Relaxed crystal structures

Tm2MgTiO6 (P21/c), relaxed in r2SCAN:
{"group": "P2_1/c", "cell": {"a": 5.213, "b": 5.541, "c": 9.162, "beta": 124.23}, "sites": [["Tm", "4e", 0.227, 0.0698, 0.7476], ["Mg", "2a", 0, 0, 0], ["Ti", "2d", 0.5, 0, 0.5], ["O", "4e", 0.1386, 0.1868, 0.4412], ["O", "4e", 0.2507, 0.702, 0.4337], ["O", "4e", 0.3789, 0.0478, 0.2569]]}

Sr2ErMoO6 (P21/c), relaxed in r2SCAN:
{"group": "P2_1/c", "cell": {"a": 5.756, "b": 5.794, "c": 9.983, "beta": 124.64}, "sites": [["Sr", "4e", 0.2568, 0.035, 0.7519], ["Er", "2a", 0, 0, 0], ["Mo", "2d", 0.5, 0, 0.5], ["O", "4e", 0.1936, 0.0156, 0.2634], ["O", "4e", 0.2608, 0.6933, 0.0325], ["O", "4e", 0.3421, 0.2217, 0.0387]]}

Sr2ZnWO6 (P21/c), relaxed in r2SCAN:
{"group": "P2_1/c", "cell": {"a": 5.627, "b": 5.607, "c": 9.713, "beta": 125.35}, "sites": [["Sr", "4e", 0.2524, 0.017, 0.7495], ["Zn", "2a", 0, 0, 0], ["W", "2d", 0.5, 0, 0.5], ["O", "4e", 0.2077, 0.0063, 0.2609], ["O", "4e", 0.2666, 0.7173, 0.0273], ["O", "4e", 0.3125, 0.2373, 0.0279]]}

Ca2ZnWO6 (P21/c), relaxed in r2SCAN:
{"group": "P2_1/c", "cell": {"a": 5.407, "b": 5.595, "c": 9.432, "beta": 125.3}, "sites": [["Ca", "4e", 0.2607, 0.0555, 0.7474], ["Zn", "2a", 0, 0, 0], ["W", "2d", 0.5, 0, 0.5], ["O", "4e", 0.1664, 0.0308, 0.2603], ["O", "4e", 0.2578, 0.6909, 0.0454], ["O", "4e", 0.3655, 0.2164, 0.0521]]}
